Relaxed structures: P63/mmc WS2(0001) on R-3m Bi2Te2Se(0001)

7 cells of WS2(0001) on 4 of Bi2Te2Se(0001), with [1-540] along [1-210]; the film is strained by +2.8% and +2.8% in the plane and −0.8% along its normal. The learned potential PET-MAD placed the film on the substrate, for up to three pairs of terminations. DFT then relaxed up to 6 Å on each side of the interface, with the rest of the substrate held and the rest of the film rigid, and the same atoms of each slab alone.

The interface (24 Bi, 56 S, 12 Se, 24 Te and 28 W atoms), relaxed in r2SCAN+rVV10:
144
Lattice="8.6126 0 0 -4.3063 7.4588 0 0 0 67.2" pbc="T T F"
Te 0.008 0.005 7.249
Te 4.315 0.005 7.249
Te -2.145 3.734 7.249
Te 2.162 3.734 7.249
Bi 2.159 1.248 9.004
Bi 6.466 1.248 9.004
Bi 0.006 4.977 9.004
Bi 4.313 4.977 9.004
Se 0.005 2.49 10.855
Se 4.311 2.49 10.855
Se -2.148 6.219 10.855
Se 2.158 6.219 10.855
Bi 0 0 12.691
Bi 4.306 0 12.691
Bi -2.153 3.729 12.691
Bi 2.153 3.729 12.691
Te 2.153 1.243 14.45
Te 6.46 1.243 14.45
Te 0 4.973 14.45
Te 4.306 4.973 14.45
Te 0 2.486 17.554
Te 4.306 2.486 17.554
Te -2.153 6.216 17.554
Te 2.153 6.216 17.554
Bi 0 0 19.313
Bi 4.306 0 19.313
Bi -2.153 3.729 19.313
Bi 2.153 3.729 19.313
Se 2.153 1.243 21.16
Se 6.46 1.243 21.16
Se 0 4.973 21.16
Se 4.306 4.973 21.16
Bi 0 2.486 23.006
Bi 4.306 2.486 23.006
Bi -2.153 6.216 23.006
Bi 2.153 6.216 23.006
Te 0 0 24.765
Te 4.306 0 24.765
Te -2.153 3.729 24.765
Te 2.153 3.729 24.765
Te 2.153 1.243 27.869
Te 6.46 1.243 27.869
Te 0 4.973 27.869
Te 4.306 4.973 27.869
Bi 0 2.486 29.628
Bi 4.306 2.486 29.628
Bi -2.153 6.216 29.628
Bi 2.153 6.216 29.628
Se 4.306 0.014 31.467
Se 8.605 0 31.476
Se 2.154 3.718 31.466
Se 6.443 3.733 31.466
Bi 2.154 1.237 33.315
Bi 6.457 1.247 33.318
Bi -0.002 4.97 33.279
Bi 4.297 4.967 33.314
Te -2.15 6.189 35.044
Te 0.006 2.511 35.053
Te 4.295 2.484 35.073
Te 2.12 6.222 35.053
S 4.966 0.529 38.473
S -0.577 1.587 38.49
S 2.498 2.662 38.475
S 5.583 3.734 38.475
S 0.043 4.796 38.471
S 3.132 5.857 38.491
S -2.423 6.935 38.498
W 6.807 0.173 40.02
W 1.27 1.246 40.025
W 4.349 2.309 40.007
W -1.188 3.373 40.011
W 1.889 4.439 40.012
W 4.968 5.504 40.025
W -0.573 6.572 40.014
S 4.961 0.534 41.547
S 2.508 2.667 41.548
S 5.582 3.723 41.548
S 0.043 4.793 41.545
S -0.577 1.599 41.554
S 3.118 5.856 41.555
S -2.414 6.927 41.558
S 6.807 0.179 44.654
S 1.27 1.245 44.654
S 4.346 2.31 44.654
S -1.191 3.376 44.654
S 1.885 4.441 44.654
S 4.961 5.507 44.654
S -0.575 6.572 44.654
W 4.961 0.535 46.193
W -0.575 1.6 46.193
W 2.501 2.666 46.193
W 5.577 3.731 46.193
W 0.04 4.797 46.193
W 3.116 5.862 46.193
W -2.421 6.928 46.193
S 6.806 0.179 47.731
S 1.27 1.244 47.731
S 4.346 2.31 47.731
S -1.191 3.376 47.731
S 1.885 4.441 47.731
S 4.961 5.507 47.731
S -0.576 6.572 47.731
S 4.951 0.543 50.807
S -0.586 1.608 50.807
S 2.49 2.674 50.807
S 5.566 3.739 50.807
S 0.029 4.805 50.807
S 3.105 5.87 50.807
S -2.431 6.936 50.807
W 6.797 0.187 52.346
W 1.26 1.253 52.346
W 4.336 2.318 52.346
W -1.2 3.384 52.346
W 1.875 4.449 52.346
W 4.951 5.515 52.346
W -0.585 6.58 52.346
S 4.951 0.542 53.886
S -0.586 1.607 53.886
S 2.49 2.673 53.886
S 5.566 3.738 53.886
S 0.029 4.804 53.886
S 3.105 5.87 53.886
S -2.432 6.935 53.886
S 6.802 0.188 56.942
S 1.265 1.253 56.942
S 4.341 2.319 56.942
S -1.195 3.384 56.942
S 1.881 4.45 56.942
S 4.956 5.515 56.942
S -0.58 6.581 56.942
W 4.955 0.542 58.481
W -0.581 1.607 58.481
W 2.495 2.673 58.481
W 5.571 3.738 58.481
W 0.034 4.804 58.481
W 3.11 5.869 58.481
W -2.427 6.935 58.481
S 6.802 0.186 60.02
S 1.266 1.252 60.02
S 4.342 2.317 60.02
S -1.195 3.382 60.02
S 1.881 4.448 60.02
S 4.957 5.514 60.02
S -0.58 6.579 60.02

The strained slab of P63/mmc WS2(0001) alone (56 S and 28 W atoms), relaxed in r2SCAN+rVV10:
84
Lattice="8.6126 0 0 -4.3063 7.4588 0 0 0 34.56" pbc="T T F"
S 4.965 0.527 6.513
S -0.572 1.592 6.513
S 2.504 2.658 6.513
S 5.58 3.723 6.513
S 0.044 4.789 6.513
S 3.12 5.854 6.513
S -2.417 6.92 6.513
W 6.81 0.172 8.047
W 1.273 1.238 8.047
W 4.349 2.303 8.047
W -1.187 3.369 8.047
W 1.888 4.434 8.047
W 4.964 5.5 8.047
W -0.573 6.565 8.047
S 4.965 0.526 9.582
S -0.571 1.592 9.582
S 2.505 2.657 9.582
S 5.581 3.723 9.582
S 0.044 4.789 9.582
S 3.12 5.854 9.582
S -2.417 6.92 9.582
S 6.811 0.165 12.661
S 1.275 1.231 12.661
S 4.351 2.296 12.661
S -1.186 3.362 12.661
S 1.89 4.428 12.661
S 4.966 5.493 12.661
S -0.571 6.559 12.661
W 4.966 0.521 14.2
W -0.571 1.587 14.2
W 2.505 2.652 14.2
W 5.581 3.718 14.2
W 0.044 4.783 14.2
W 3.12 5.849 14.2
W -2.417 6.914 14.2
S 6.811 0.165 15.738
S 1.274 1.231 15.738
S 4.35 2.296 15.738
S -1.187 3.362 15.738
S 1.889 4.428 15.738
S 4.965 5.493 15.738
S -0.571 6.559 15.738
S 4.955 0.529 18.814
S -0.582 1.595 18.814
S 2.494 2.66 18.814
S 5.57 3.726 18.814
S 0.034 4.791 18.814
S 3.11 5.857 18.814
S -2.427 6.922 18.814
W 6.801 0.174 20.353
W 1.265 1.239 20.353
W 4.341 2.305 20.353
W -1.196 3.37 20.353
W 1.88 4.436 20.353
W 4.956 5.501 20.353
W -0.581 6.567 20.353
S 4.955 0.528 21.892
S -0.582 1.594 21.892
S 2.494 2.659 21.892
S 5.57 3.725 21.892
S 0.034 4.79 21.892
S 3.11 5.856 21.892
S -2.427 6.921 21.892
S 6.806 0.174 24.949
S 1.27 1.24 24.949
S 4.346 2.305 24.949
S -1.191 3.371 24.949
S 1.885 4.436 24.949
S 4.961 5.502 24.949
S -0.576 6.567 24.949
W 4.96 0.528 26.488
W -0.577 1.593 26.488
W 2.499 2.659 26.488
W 5.575 3.725 26.488
W 0.038 4.79 26.488
W 3.114 5.856 26.488
W -2.422 6.921 26.488
S 6.807 0.172 28.027
S 1.27 1.238 28.027
S 4.346 2.303 28.027
S -1.191 3.369 28.027
S 1.885 4.434 28.027
S 4.961 5.5 28.027
S -0.575 6.565 28.027
